Relaxed structures from a DFT study of tBuOH adsorbed on β-Si3N4(0001) with 6.0 NH2 and 6.0 NH per nm²

They can include metastable forms and reference structures, such as a clean host or a free molecule. Learned potentials proposed many of the starting structures, and made any amorphous part.

A slab (C4H55N69OSi45), relaxed in r2SCAN+rVV10 with the first 60 atoms held:
174
Lattice="13.1581 0 0 -6.5791 11.3953 0 0 0 30" pbc="T T F"
H 10.907 0.976 5
H 6.859 1.361 5
H 1.971 1.461 5
H 4.328 4.775 5
H 0.28 5.159 5
H 8.55 5.26 5
H -2.251 8.573 5
H 6.859 8.957 5
H 1.971 9.058 5
H 4.546 1.866 5.36
H -0.657 2.727 5.36
H 9.268 3.005 5.359
H -2.033 5.664 5.36
H 5.922 6.525 5.36
H 2.689 6.803 5.359
H 4.546 9.463 5.36
H -0.657 10.323 5.36
H -3.89 10.602 5.359
N 8.772 0 6.197
Si 10.487 0.212 6.197
Si 7.731 1.379 6.197
Si 1.52 2.207 6.197
N -0.203 2.392 6.197
N 4.609 2.426 6.197
N 8.752 2.779 6.197
N 2.193 3.798 6.197
Si 3.908 4.011 6.197
Si 1.152 5.177 6.197
Si 8.099 6.006 6.197
N -1.97 6.225 6.197
N 6.376 6.191 6.197
N 2.173 6.577 6.197
N -4.386 7.597 6.197
Si -2.672 7.809 6.197
Si 7.731 8.975 6.197
Si 1.52 9.804 6.197
N -0.203 9.989 6.197
N 4.609 10.023 6.197
N -4.406 10.375 6.197
N 4.386 0 7.649
N 10.985 1.02 7.649
N 1.97 1.372 7.649
N 6.782 1.406 7.649
Si 5.059 1.591 7.649
Si -1.152 2.42 7.649
Si 9.251 3.586 7.649
N -2.193 3.799 7.649
N 4.406 4.818 7.649
N 0.203 5.205 7.649
N 8.549 5.171 7.649
Si -1.52 5.389 7.649
Si 5.427 6.218 7.649
Si 2.672 7.384 7.649
N 4.386 7.597 7.649
N -2.173 8.617 7.649
N 1.97 8.969 7.649
N 6.782 9.003 7.649
Si 5.059 9.188 7.649
Si -1.152 10.017 7.649
Si -3.908 11.183 7.649
Si 10.492 0.199 9.101
Si 7.739 1.388 9.103
Si 1.506 2.211 9.098
N -0.218 2.39 9.094
N 4.617 2.413 9.098
N 8.758 2.792 9.093
N 2.193 3.799 9.131
Si 3.914 4 9.103
Si 1.16 5.191 9.102
Si 8.084 6.008 9.101
N -1.96 6.213 9.093
N 6.357 6.19 9.097
N 2.181 6.593 9.098
N 8.769 7.598 9.122
Si -2.668 7.798 9.104
Si 7.736 8.985 9.102
Si 1.507 9.806 9.102
N -0.22 9.987 9.099
N 4.618 10.009 9.096
N -4.4 10.39 9.097
N 2.194 11.394 9.122
Si -1.503 5.381 10.549
N 10.99 1 10.554
N 1.957 1.38 10.555
N 6.803 1.412 10.557
Si 5.087 1.584 10.554
Si -1.171 2.407 10.55
Si 9.244 3.607 10.552
N 10.964 3.797 10.637
N 4.4 4.807 10.558
N 0.218 5.215 10.557
N 8.533 5.181 10.553
Si 5.415 6.208 10.559
Si 2.666 7.405 10.56
N -2.181 8.597 10.562
N 1.953 8.979 10.559
N 6.796 9.019 10.558
Si 5.076 9.189 10.561
Si -1.17 9.996 10.556
Si -3.907 11.2 10.551
N 4.387 -0.001 10.653
N 4.386 7.6 10.657
N -0.162 2.425 11.931
N 4.559 2.462 11.921
N 8.75 2.744 11.935
N -2.008 6.234 11.933
N 6.423 6.209 11.941
N 2.17 6.528 11.943
N -0.157 10.013 11.933
N 4.571 10.059 11.944
N -4.418 10.335 11.939
Si 10.47 0.234 12.021
Si 7.734 1.378 12.036
Si 1.53 2.224 11.997
Si 3.897 4.029 12.023
Si 1.138 5.168 12.024
Si 8.121 6.009 12.022
Si -2.675 7.799 12.037
Si 7.724 8.957 12.02
Si 1.536 9.814 12.022
N 8.768 0.001 12.159
N 2.192 3.801 12.196
N -4.386 7.603 12.159
H 9.492 2.721 12.631
H -0.504 3.102 12.612
H -2.42 5.603 12.619
H 2.921 6.494 12.631
H 6.082 6.879 12.629
H 4.159 9.428 12.631
H 4.4 1.861 12.719
H -3.751 10.435 12.695
H -0.63 10.403 12.739
N 10.886 1.14 13.426
N 4.345 4.909 13.439
N 0.144 5.088 13.437
N 8.695 5.203 13.431
N 6.742 8.894 13.437
N 2.08 8.993 13.44
H 1.413 0.49 13.534
N 1.954 1.349 13.472
N 6.881 1.543 13.523
N -2.114 8.441 13.532
H 11.851 1.357 13.621
H 6.38 2.424 13.557
H 8.395 4.264 13.644
H 5.321 5.129 13.573
H -0.547 5.813 13.573
H 1.776 8.043 13.594
H -1.101 8.464 13.571
H 6.059 9.621 13.591
H 6.213 0.83 13.794
H -2.438 9.347 13.851
H 3.465 0.564 14.03
O 4.251 0.026 14.326
H 10.352 0.937 14.258
H 1.699 1.938 14.261
H 3.91 4.597 14.296
H 0.65 4.901 14.291
H 8.794 5.777 14.256
H 7.223 8.63 14.286
H 2.048 9.543 14.287
C 4.284 0.036 15.769
H -1.107 9.628 15.8
H -0.157 11.131 15.761
H 3.499 2.049 15.937
H 5.268 1.957 15.857
H -3.609 9.723 15.923
H -4.449 11.284 15.986
C -1.05 10.653 16.169
C 4.373 1.478 16.259
C -3.552 10.746 16.301
H 4.419 1.517 17.349
H -0.956 10.622 17.256
H -3.545 10.71 17.392

A slab (C4H55N69OSi45), relaxed in r2SCAN+rVV10 with the first 60 atoms held:
174
Lattice="13.1581 0 0 -6.5791 11.3953 0 0 0 30" pbc="T T F"
H 10.907 0.976 5
H 6.859 1.361 5
H 1.971 1.461 5
H 4.328 4.775 5
H 0.28 5.159 5
H 8.55 5.26 5
H -2.251 8.573 5
H 6.859 8.957 5
H 1.971 9.058 5
H 4.546 1.866 5.36
H -0.657 2.727 5.36
H 9.268 3.005 5.359
H -2.033 5.664 5.36
H 5.922 6.525 5.36
H 2.689 6.803 5.359
H 4.546 9.463 5.36
H -0.657 10.323 5.36
H -3.89 10.602 5.359
N 8.772 0 6.197
Si 10.487 0.212 6.197
Si 7.731 1.379 6.197
Si 1.52 2.207 6.197
N -0.203 2.392 6.197
N 4.609 2.426 6.197
N 8.752 2.779 6.197
N 2.193 3.798 6.197
Si 3.908 4.011 6.197
Si 1.152 5.177 6.197
Si 8.099 6.006 6.197
N -1.97 6.225 6.197
N 6.376 6.191 6.197
N 2.173 6.577 6.197
N -4.386 7.597 6.197
Si -2.672 7.809 6.197
Si 7.731 8.975 6.197
Si 1.52 9.804 6.197
N -0.203 9.989 6.197
N 4.609 10.023 6.197
N -4.406 10.375 6.197
N 4.386 0 7.649
N 10.985 1.02 7.649
N 1.97 1.372 7.649
N 6.782 1.406 7.649
Si 5.059 1.591 7.649
Si -1.152 2.42 7.649
Si 9.251 3.586 7.649
N -2.193 3.799 7.649
N 4.406 4.818 7.649
N 0.203 5.205 7.649
N 8.549 5.171 7.649
Si -1.52 5.389 7.649
Si 5.427 6.218 7.649
Si 2.672 7.384 7.649
N 4.386 7.597 7.649
N -2.173 8.617 7.649
N 1.97 8.969 7.649
N 6.782 9.003 7.649
Si 5.059 9.188 7.649
Si -1.152 10.017 7.649
Si -3.908 11.183 7.649
N 8.772 0.002 9.131
Si 10.494 0.2 9.103
Si 7.737 1.391 9.102
Si 1.506 2.208 9.101
N -0.218 2.392 9.094
N 4.616 2.412 9.095
N 8.759 2.792 9.094
N 2.194 3.799 9.131
Si 3.915 3.999 9.103
Si 1.16 5.189 9.102
Si 8.085 6.006 9.101
N -1.96 6.213 9.094
N 6.36 6.188 9.095
N 2.182 6.591 9.095
N 8.771 7.597 9.129
Si -2.667 7.798 9.102
Si 7.736 8.986 9.102
Si 1.508 9.805 9.104
N -0.218 9.991 9.096
N 4.617 10.009 9.096
N -4.401 10.389 9.094
N 10.994 1.001 10.557
N 1.948 1.377 10.557
N 6.791 1.425 10.562
Si 5.069 1.584 10.555
Si -1.163 2.408 10.555
Si 9.255 3.605 10.551
N -2.187 3.802 10.642
N 4.417 4.793 10.56
N 0.22 5.219 10.556
N 8.533 5.175 10.555
Si -1.498 5.389 10.555
Si 5.418 6.204 10.558
Si 2.668 7.401 10.556
N 4.387 7.594 10.648
N -2.174 8.602 10.556
N 1.956 8.976 10.558
N 6.794 9.017 10.557
Si 5.074 9.182 10.559
Si -1.167 10.005 10.553
Si -3.918 11.198 10.556
N -2.198 11.394 10.647
N -0.162 2.421 11.941
N 4.55 2.437 11.947
N 8.78 2.72 11.931
N 6.426 6.217 11.939
N -2.008 6.254 11.937
N 2.183 6.519 11.936
N -0.157 10.015 11.927
N 4.559 10.043 11.942
N -4.409 10.324 11.939
Si 10.478 0.222 12.02
Si 7.742 1.365 12.006
Si 1.53 2.209 12.02
Si 3.896 4.021 12.022
Si 1.147 5.163 12.021
Si 8.122 6.01 12.018
Si -2.675 7.825 12.023
Si 7.723 8.958 12.02
Si 1.536 9.801 12.029
N 8.772 0 12.172
N 2.192 3.796 12.184
N -4.383 7.599 12.179
H 4.077 1.806 12.597
H 9.549 2.66 12.599
H -0.501 3.101 12.622
H -2.414 5.623 12.627
H 2.935 6.481 12.622
H 6.088 6.897 12.619
H 4.136 9.418 12.629
H -3.647 10.275 12.616
H -0.578 10.514 12.701
N 10.908 1.123 13.433
N 2.097 1.376 13.424
H 6.021 2.111 13.37
N 4.346 4.917 13.428
N 0.147 5.094 13.429
N 8.689 5.175 13.421
N -2.266 8.714 13.444
N 6.724 8.883 13.427
N 2.079 8.976 13.444
N 6.782 1.441 13.474
H 8.398 4.216 13.54
H 1.775 8.014 13.509
H 1.789 0.423 13.558
H 11.888 1.329 13.567
H 5.323 5.136 13.556
H -0.508 5.851 13.568
H 6.046 9.619 13.566
H -1.312 8.924 13.705
H 7.389 1.768 14.222
H 10.491 0.762 14.281
H 2.042 1.907 14.281
H 3.913 4.609 14.287
H 0.647 4.883 14.281
H 8.624 5.698 14.283
H -2.803 8.444 14.257
H 7.21 8.658 14.283
H 1.791 9.476 14.28
H -0.092 11.372 14.522
O -0.128 10.568 15.097
H 4.452 0.969 15.306
H -2.77 10.724 15.286
C 4.347 0.056 15.897
C -0.86 10.903 16.281
H 6.591 1.477 16.526
H -1.522 8.86 16.476
H 3.752 0.287 16.785
C 6.501 0.544 17.088
C -0.99 9.608 17.068
H 7.503 0.17 17.306
H -0.001 9.212 17.306
H 6 0.771 18.032
H -1.535 9.77 17.999

A slab (C4H55N69OSi45), relaxed in r2SCAN+rVV10 with the first 60 atoms held:
174
Lattice="13.1581 0 0 -6.5791 11.3953 0 0 0 30" pbc="T T F"
H 10.907 0.976 5
H 6.859 1.361 5
H 1.971 1.461 5
H 4.328 4.775 5
H 0.28 5.159 5
H 8.55 5.26 5
H -2.251 8.573 5
H 6.859 8.957 5
H 1.971 9.058 5
H 4.546 1.866 5.36
H -0.657 2.727 5.36
H 9.268 3.005 5.359
H -2.033 5.664 5.36
H 5.922 6.525 5.36
H 2.689 6.803 5.359
H 4.546 9.463 5.36
H -0.657 10.323 5.36
H -3.89 10.602 5.359
N 8.772 0 6.197
Si 10.487 0.212 6.197
Si 7.731 1.379 6.197
Si 1.52 2.207 6.197
N -0.203 2.392 6.197
N 4.609 2.426 6.197
N 8.752 2.779 6.197
N 2.193 3.798 6.197
Si 3.908 4.011 6.197
Si 1.152 5.177 6.197
Si 8.099 6.006 6.197
N -1.97 6.225 6.197
N 6.376 6.191 6.197
N 2.173 6.577 6.197
N -4.386 7.597 6.197
Si -2.672 7.809 6.197
Si 7.731 8.975 6.197
Si 1.52 9.804 6.197
N -0.203 9.989 6.197
N 4.609 10.023 6.197
N -4.406 10.375 6.197
N 4.386 0 7.649
N 10.985 1.02 7.649
N 1.97 1.372 7.649
N 6.782 1.406 7.649
Si 5.059 1.591 7.649
Si -1.152 2.42 7.649
Si 9.251 3.586 7.649
N -2.193 3.799 7.649
N 4.406 4.818 7.649
N 0.203 5.205 7.649
N 8.549 5.171 7.649
Si -1.52 5.389 7.649
Si 5.427 6.218 7.649
Si 2.672 7.384 7.649
N 4.386 7.597 7.649
N -2.173 8.617 7.649
N 1.97 8.969 7.649
N 6.782 9.003 7.649
Si 5.059 9.188 7.649
Si -1.152 10.017 7.649
Si -3.908 11.183 7.649
N 8.772 0.003 9.13
Si 10.493 0.202 9.102
Si 7.737 1.392 9.103
Si 1.505 2.208 9.101
N -0.22 2.39 9.095
N 4.62 2.414 9.098
N 8.759 2.793 9.096
N 2.193 3.797 9.117
Si 3.911 3.998 9.097
Si 1.157 5.183 9.102
Si 8.086 6.007 9.102
N -1.962 6.211 9.096
N 6.361 6.192 9.094
N 2.18 6.589 9.099
N -4.385 7.597 9.131
Si -2.664 7.797 9.103
Si 7.74 8.987 9.101
Si 1.507 9.809 9.1
N -0.219 9.989 9.096
N 4.617 10.011 9.095
N -4.396 10.388 9.095
N 4.405 4.808 10.545
N 10.99 1.003 10.557
N 1.954 1.378 10.551
N 6.796 1.418 10.561
Si 5.076 1.592 10.563
Si -1.161 2.409 10.558
Si 9.247 3.601 10.558
N 0.214 5.202 10.553
N 8.533 5.175 10.556
Si -1.501 5.385 10.558
Si 5.416 6.207 10.554
Si 2.667 7.405 10.551
N -2.169 8.601 10.557
N 1.964 8.985 10.556
N 6.797 9.013 10.555
Si 5.079 9.185 10.554
Si -1.167 10.008 10.556
Si -3.915 11.202 10.558
N 4.386 0.005 10.655
N -2.193 3.798 10.652
N 4.387 7.6 10.653
N -0.158 2.408 11.94
N 8.753 2.724 11.941
N 6.426 6.221 11.934
N -2 6.256 11.943
N 2.136 6.539 11.925
N -0.159 10.011 11.938
N 4.569 10.052 11.939
N -4.413 10.326 11.938
Si 10.483 0.23 12.022
Si 7.725 1.361 12.024
Si 1.539 2.205 12.02
N 4.577 2.465 11.952
Si 3.884 4.026 12.002
Si 1.134 5.157 12.025
Si 8.12 6.007 12.019
Si -2.677 7.825 12.023
Si 7.727 8.959 12.017
Si 1.534 9.813 12.014
N 2.189 3.803 12.131
N 8.779 -0.001 12.186
N -4.383 7.596 12.183
H 4.128 1.837 12.621
H 9.511 2.683 12.622
H -0.497 3.075 12.633
H -2.4 5.624 12.636
H 6.092 6.893 12.623
H 4.208 9.413 12.642
H -3.671 10.307 12.636
H -0.495 10.691 12.621
H 2.564 6.89 12.769
N 10.919 1.126 13.432
N 6.724 1.275 13.429
N 2.119 1.411 13.429
N 8.675 5.175 13.428
N -2.248 8.73 13.432
N 6.725 8.887 13.431
N 4.403 4.765 13.497
H 5.417 4.819 13.541
N 0.198 5.077 13.463
N 2.04 8.97 13.456
H 1.786 0.481 13.631
H 11.895 1.336 13.582
H 6.022 1.987 13.564
H 8.374 4.221 13.564
H 4.074 5.714 13.631
H -1.274 8.95 13.573
H 6.103 9.668 13.583
H -0.478 5.794 13.672
H 1.452 8.197 13.741
H 2.152 2.014 14.248
H 2.151 9.601 14.24
H 10.461 0.839 14.285
H 7.202 1.052 14.291
H 0.688 4.735 14.281
H 8.621 5.708 14.285
H -2.686 8.413 14.285
H 7.238 8.668 14.275
H 3.269 4.013 14.76
O 2.588 3.666 15.387
H 4.117 1.527 15.737
H 5.178 2.943 15.687
C 4.445 2.407 16.295
C 3.256 3.317 16.605
H 4.435 5.127 16.668
H 1.888 1.683 16.934
H 4.937 2.078 17.213
C 3.727 4.59 17.304
C 2.224 2.586 17.449
H 2.877 5.245 17.501
H 1.356 3.227 17.617
H 4.222 4.364 18.252
H 2.641 2.3 18.416

A slab (C4H55N69OSi45), relaxed in r2SCAN+rVV10 with the first 60 atoms held:
174
Lattice="13.1581 0 0 -6.5791 11.3953 0 0 0 30" pbc="T T F"
H 10.907 0.976 5
H 6.859 1.361 5
H 1.971 1.461 5
H 4.328 4.775 5
H 0.28 5.159 5
H 8.55 5.26 5
H -2.251 8.573 5
H 6.859 8.957 5
H 1.971 9.058 5
H 4.546 1.866 5.36
H -0.657 2.727 5.36
H 9.268 3.005 5.359
H -2.033 5.664 5.36
H 5.922 6.525 5.36
H 2.689 6.803 5.359
H 4.546 9.463 5.36
H -0.657 10.323 5.36
H -3.89 10.602 5.359
N 8.772 0 6.197
Si 10.487 0.212 6.197
Si 7.731 1.379 6.197
Si 1.52 2.207 6.197
N -0.203 2.392 6.197
N 4.609 2.426 6.197
N 8.752 2.779 6.197
N 2.193 3.798 6.197
Si 3.908 4.011 6.197
Si 1.152 5.177 6.197
Si 8.099 6.006 6.197
N -1.97 6.225 6.197
N 6.376 6.191 6.197
N 2.173 6.577 6.197
N -4.386 7.597 6.197
Si -2.672 7.809 6.197
Si 7.731 8.975 6.197
Si 1.52 9.804 6.197
N -0.203 9.989 6.197
N 4.609 10.023 6.197
N -4.406 10.375 6.197
N 4.386 0 7.649
N 10.985 1.02 7.649
N 1.97 1.372 7.649
N 6.782 1.406 7.649
Si 5.059 1.591 7.649
Si -1.152 2.42 7.649
Si 9.251 3.586 7.649
N -2.193 3.799 7.649
N 4.406 4.818 7.649
N 0.203 5.205 7.649
N 8.549 5.171 7.649
Si -1.52 5.389 7.649
Si 5.427 6.218 7.649
Si 2.672 7.384 7.649
N 4.386 7.597 7.649
N -2.173 8.617 7.649
N 1.97 8.969 7.649
N 6.782 9.003 7.649
Si 5.059 9.188 7.649
Si -1.152 10.017 7.649
Si -3.908 11.183 7.649
N 8.773 -0.001 9.125
Si 10.492 0.2 9.103
Si 7.741 1.388 9.098
Si 1.506 2.209 9.099
N -0.22 2.388 9.098
N 4.615 2.415 9.095
N 8.759 2.792 9.095
N 2.191 3.798 9.125
Si 3.909 4.003 9.102
Si 1.157 5.19 9.107
Si 8.083 6.006 9.102
N -1.96 6.209 9.097
N 6.359 6.189 9.097
N 2.181 6.591 9.093
N -4.386 7.596 9.13
Si -2.665 7.794 9.101
Si 7.738 8.987 9.102
Si 1.507 9.805 9.101
N -0.219 9.988 9.095
N 4.619 10.011 9.096
N -4.397 10.39 9.096
Si 5.079 1.586 10.547
N 10.978 1.003 10.559
N 1.959 1.38 10.553
N 6.797 1.406 10.551
Si -1.168 2.402 10.557
Si 9.246 3.603 10.555
N 4.399 4.806 10.556
N 0.221 5.214 10.564
N 8.53 5.175 10.557
Si -1.496 5.382 10.561
Si 5.412 6.206 10.558
Si 2.668 7.401 10.552
N 4.388 7.601 10.65
N -2.171 8.599 10.555
N 1.955 8.976 10.553
N 6.796 9.02 10.558
Si 5.076 9.187 10.558
Si -1.163 10.002 10.554
Si -3.91 11.2 10.555
N 4.389 0 10.654
N -2.193 3.796 10.655
N -0.158 2.383 11.937
N 4.591 2.478 11.921
N 8.743 2.729 11.937
N -2.024 6.248 11.938
N 6.417 6.209 11.942
N 2.167 6.532 11.927
N -0.158 10.008 11.937
N 4.57 10.056 11.942
N -4.393 10.317 11.941
Si 10.476 0.229 12.03
Si 7.726 1.359 12.01
Si 1.538 2.22 12.011
Si 3.894 4.037 12.027
Si 1.144 5.171 12.049
Si 8.113 6.006 12.02
Si -2.685 7.819 12.015
Si 7.722 8.959 12.021
Si 1.538 9.798 12.02
N 2.194 3.797 12.171
N 8.768 7.596 12.183
N 2.187 11.39 12.179
H 9.502 2.678 12.616
H -2.448 5.617 12.617
H 2.884 6.547 12.647
H 6.071 6.877 12.63
H 4.171 9.421 12.632
H -3.616 10.228 12.597
H -0.52 10.652 12.636
H 4.523 1.871 12.726
H -0.57 2.912 12.699
H 1.75 0.377 13.412
N 6.735 1.326 13.443
N 8.684 5.179 13.428
N -2.245 8.726 13.426
N 6.726 8.901 13.432
N 2.088 8.97 13.432
N 10.856 1.124 13.451
N 1.895 1.379 13.498
N 4.327 4.888 13.454
N 0.27 5.243 13.514
H -0.537 5.847 13.545
H 8.387 4.225 13.567
H 1.739 8.038 13.608
H -1.257 8.885 13.569
H 6.071 9.656 13.575
H 6.281 2.197 13.684
H 5.283 5.131 13.654
H 11.791 1.35 13.754
H 2.812 1.536 13.893
H 0.144 4.41 14.08
H 10.271 0.917 14.247
H 7.237 0.973 14.248
H 3.758 4.75 14.275
H 8.636 5.714 14.283
H -2.68 8.386 14.273
H 7.228 8.687 14.284
H 2.092 9.526 14.275
H 0.723 2.132 14.601
O -0.004 2.633 15.06
H 1.671 4.507 15.931
H 2.5 2.941 16.021
C 0.373 2.85 16.424
C 1.725 3.563 16.477
H -0.768 4.678 16.482
H 1.199 0.867 16.675
H -1.685 3.232 16.931
C -0.717 3.728 17.019
H -0.52 0.997 17.081
C 0.445 1.505 17.142
H 2.019 3.769 17.509
H -0.521 3.933 18.073
H 0.708 1.631 18.195
